Relaxed structures: Fm-3m Al(100) on P213 RhSi(100)

13 cells of Al(100) on 5 of RhSi(100), with [05-1] along [012]; the film is strained by +3.1% and +3.1% in the plane and −3.0% along its normal. The learned potential PET-MAD placed the film on the substrate, for up to three pairs of terminations. DFT then relaxed up to 6 Å on each side of the interface, with the rest of the substrate held and the rest of the film rigid, and the same atoms of each slab alone.

The interface (Al78Rh50Si50), relaxed in r2SCAN+rVV10:
178
Lattice="4.6776 9.3552 0 -9.3552 4.6776 0 0 0 35.84" pbc="T T F"
Si -0.51 1.924 7.039
Si -5.188 6.602 7.039
Si -0.511 6.602 7.039
Si -5.188 11.28 7.039
Si -0.511 11.28 7.039
Rh -2.799 2.722 7.058
Rh -7.477 7.4 7.058
Rh -2.799 7.4 7.058
Rh 1.879 7.4 7.058
Rh -2.799 12.078 7.058
Si -7.427 5.088 7.705
Si -2.75 5.088 7.705
Si 1.928 5.088 7.705
Si -2.75 9.765 7.705
Si 1.928 9.765 7.705
Rh -5.114 4.27 7.838
Rh -0.437 4.27 7.838
Rh -5.114 8.947 7.838
Rh -0.437 8.947 7.838
Rh 4.241 8.947 7.838
Rh 0.424 1.891 9.309
Si -1.905 2.77 9.255
Rh -4.253 6.569 9.309
Rh 0.424 6.569 9.309
Si -6.582 7.448 9.255
Si -1.905 7.448 9.255
Si 2.773 7.448 9.255
Rh -4.254 11.246 9.309
Rh 0.424 11.246 9.309
Si -1.905 12.125 9.255
Si -4.247 4.249 10.113
Si 0.431 4.249 10.113
Rh -6.584 5.128 10.147
Rh -1.906 5.128 10.147
Si -4.247 8.927 10.113
Si 0.431 8.927 10.113
Rh -6.584 9.805 10.147
Rh -1.906 9.805 10.147
Rh 2.771 9.805 10.147
Si -4.247 13.604 10.113
Si -0.439 1.909 11.595
Rh -2.784 2.797 11.58
Si -5.116 6.587 11.595
Si -0.439 6.587 11.595
Rh -7.461 7.474 11.58
Rh -2.784 7.474 11.58
Rh 1.894 7.474 11.58
Si -5.116 11.264 11.595
Si -0.439 11.264 11.595
Rh -2.784 12.152 11.58
Si -7.457 5.117 12.446
Si -2.782 5.113 12.441
Si 1.905 5.116 12.447
Si -2.784 9.79 12.429
Si 1.892 9.789 12.437
Rh -5.139 4.232 12.475
Rh -0.455 4.227 12.467
Rh -5.141 8.899 12.466
Rh -0.452 8.898 12.46
Rh 4.214 8.907 12.468
Rh 0.447 1.877 13.905
Si -1.917 2.786 13.933
Rh -4.224 6.565 13.913
Rh 0.455 6.552 13.906
Si -6.581 7.449 13.933
Si -1.903 7.435 13.93
Rh -4.248 11.226 13.89
Rh 0.445 11.245 13.895
Si -1.912 12.13 13.92
Si 2.761 7.44 13.958
Si 0.453 4.239 14.745
Si -4.255 4.262 14.785
Rh -1.882 5.132 14.798
Rh -6.529 5.151 14.833
Si -4.237 8.907 14.752
Si 0.431 8.903 14.761
Rh -6.551 9.799 14.832
Rh -1.889 9.786 14.755
Rh 2.759 9.819 14.795
Si -4.275 13.592 14.751
Si -0.463 11.307 16.23
Rh -2.845 12.188 16.163
Si -0.492 1.899 16.305
Rh -2.912 2.879 16.272
Si -5.146 6.586 16.342
Rh -2.82 7.444 16.287
Rh -7.516 7.476 16.261
Rh 1.797 7.464 16.294
Si -0.433 6.572 16.361
Si -5.137 11.28 16.375
Si -7.642 5.162 17.004
Si -2.824 9.864 16.965
Si 1.763 9.852 17.028
Rh -0.464 4.198 17.064
Si 1.86 5.096 17.106
Si -2.712 5.181 17.122
Rh 4.12 8.942 17.096
Rh -5.083 8.951 17.133
Rh -0.53 8.993 17.119
Rh -5.272 4.215 17.34
Al -1.32 11.289 18.733
Al 0.755 2.642 18.79
Al -2.029 7.662 18.836
Al -3.367 3.42 18.925
Al -4.557 6.154 18.952
Al -1.556 1.023 19.089
Al 1.915 6.697 19.063
Al -0.719 5.135 19.236
Al -3.823 9.997 19.218
Al -6.911 4.634 19.312
Al -6.185 8.675 19.266
Al 0.49 9.105 19.294
Al -4.844 12.617 19.263
Al -2.713 5.569 20.948
Al -1.216 3.081 20.956
Al 1.264 4.539 21.023
Al -6.557 6.665 21.024
Al -0.146 7.064 20.996
Al -4.055 8.049 21.034
Al -1.595 9.531 21.026
Al 0.93 11.064 21.023
Al -2.895 12.028 21.029
Al -5.072 4.157 21.137
Al -9.051 5.281 21.053
Al 2.459 8.52 21.087
Al -5.583 10.662 21.103
Al 0.781 2.571 22.939
Al -1.711 1.126 22.955
Al -3.122 3.639 22.99
Al -7.123 4.687 22.988
Al -0.667 5.077 22.961
Al -4.622 6.136 22.996
Al 1.832 6.521 22.98
Al -2.095 7.573 22.953
Al -6.064 8.649 22.968
Al 0.422 9.046 22.951
Al -3.558 10.073 22.955
Al -0.995 11.521 22.99
Al -4.943 12.631 22.965
Al 0.247 0.567 24.88
Al -1.192 3.086 24.88
Al -5.15 4.165 24.88
Al 1.327 4.525 24.88
Al -2.631 5.604 24.88
Al -6.589 6.684 24.88
Al -0.112 7.043 24.88
Al -4.07 8.123 24.88
Al 2.406 8.483 24.88
Al -1.552 9.562 24.88
Al -5.509 10.642 24.88
Al 0.967 11.001 24.88
Al -2.991 12.081 24.88
Al -1.732 1.105 26.84
Al 0.787 2.545 26.84
Al -3.171 3.624 26.84
Al -7.129 4.703 26.84
Al -0.653 5.063 26.84
Al -4.611 6.143 26.84
Al 1.866 6.503 26.84
Al -2.092 7.582 26.84
Al -6.05 8.661 26.84
Al 0.427 9.021 26.84
Al -3.531 10.101 26.84
Al -1.012 11.54 26.84
Al -4.97 12.619 26.84
Al 0.246 0.565 28.819
Al -1.193 3.083 28.819
Al -5.151 4.163 28.819
Al 1.326 4.523 28.819
Al -2.632 5.602 28.819
Al -6.59 6.681 28.819
Al -0.113 7.041 28.819
Al -4.071 8.121 28.819
Al 2.405 8.48 28.819
Al -1.553 9.56 28.819
Al -5.511 10.639 28.819
Al 0.966 10.999 28.819
Al -2.992 12.079 28.819

The strained slab of Fm-3m Al(100) alone (Al78), relaxed in r2SCAN+rVV10:
78
Lattice="4.6776 9.3552 0 -9.3552 4.6776 0 0 0 23.04" pbc="T T F"
Al -1.733 1.118 6.736
Al 0.786 2.557 6.736
Al -3.172 3.637 6.736
Al -7.13 4.716 6.736
Al -0.654 5.076 6.736
Al -4.612 6.155 6.736
Al 1.865 6.515 6.736
Al -2.093 7.595 6.736
Al -6.051 8.674 6.736
Al 0.426 9.034 6.736
Al -3.532 10.113 6.736
Al -1.014 11.553 6.736
Al -4.971 12.632 6.736
Al 0.246 0.579 8.675
Al -1.193 3.097 8.675
Al -5.151 4.177 8.675
Al 1.325 4.537 8.675
Al -2.632 5.616 8.675
Al -6.59 6.695 8.675
Al -0.114 7.055 8.675
Al -4.072 8.135 8.675
Al 2.405 8.494 8.675
Al -1.553 9.574 8.675
Al -5.511 10.653 8.675
Al 0.966 11.013 8.675
Al -2.992 12.093 8.675
Al -1.733 1.119 10.586
Al 0.786 2.558 10.586
Al -3.172 3.637 10.586
Al -7.13 4.717 10.586
Al -0.654 5.077 10.586
Al -4.611 6.156 10.586
Al 1.865 6.516 10.586
Al -2.093 7.595 10.586
Al -6.051 8.675 10.586
Al 0.426 9.035 10.586
Al -3.532 10.114 10.586
Al -1.013 11.553 10.586
Al -4.971 12.633 10.586
Al 0.246 0.579 12.503
Al -1.193 3.098 12.503
Al -5.151 4.178 12.503
Al 1.326 4.537 12.503
Al -2.632 5.617 12.503
Al -6.59 6.696 12.503
Al -0.114 7.056 12.503
Al -4.072 8.136 12.503
Al 2.405 8.495 12.503
Al -1.553 9.575 12.503
Al -5.511 10.654 12.503
Al 0.966 11.014 12.503
Al -2.992 12.094 12.503
Al -1.733 1.118 14.463
Al 0.785 2.557 14.463
Al -3.173 3.637 14.463
Al -7.13 4.716 14.463
Al -0.654 5.076 14.463
Al -4.612 6.155 14.463
Al 1.865 6.515 14.463
Al -2.093 7.595 14.463
Al -6.051 8.674 14.463
Al 0.425 9.034 14.463
Al -3.532 10.113 14.463
Al -1.014 11.553 14.463
Al -4.972 12.632 14.463
Al 0.245 0.577 16.442
Al -1.194 3.096 16.442
Al -5.152 4.175 16.442
Al 1.324 4.535 16.442
Al -2.634 5.615 16.442
Al -6.591 6.694 16.442
Al -0.115 7.054 16.442
Al -4.073 8.133 16.442
Al 2.404 8.493 16.442
Al -1.554 9.573 16.442
Al -5.512 10.652 16.442
Al 0.965 11.012 16.442
Al -2.993 12.091 16.442
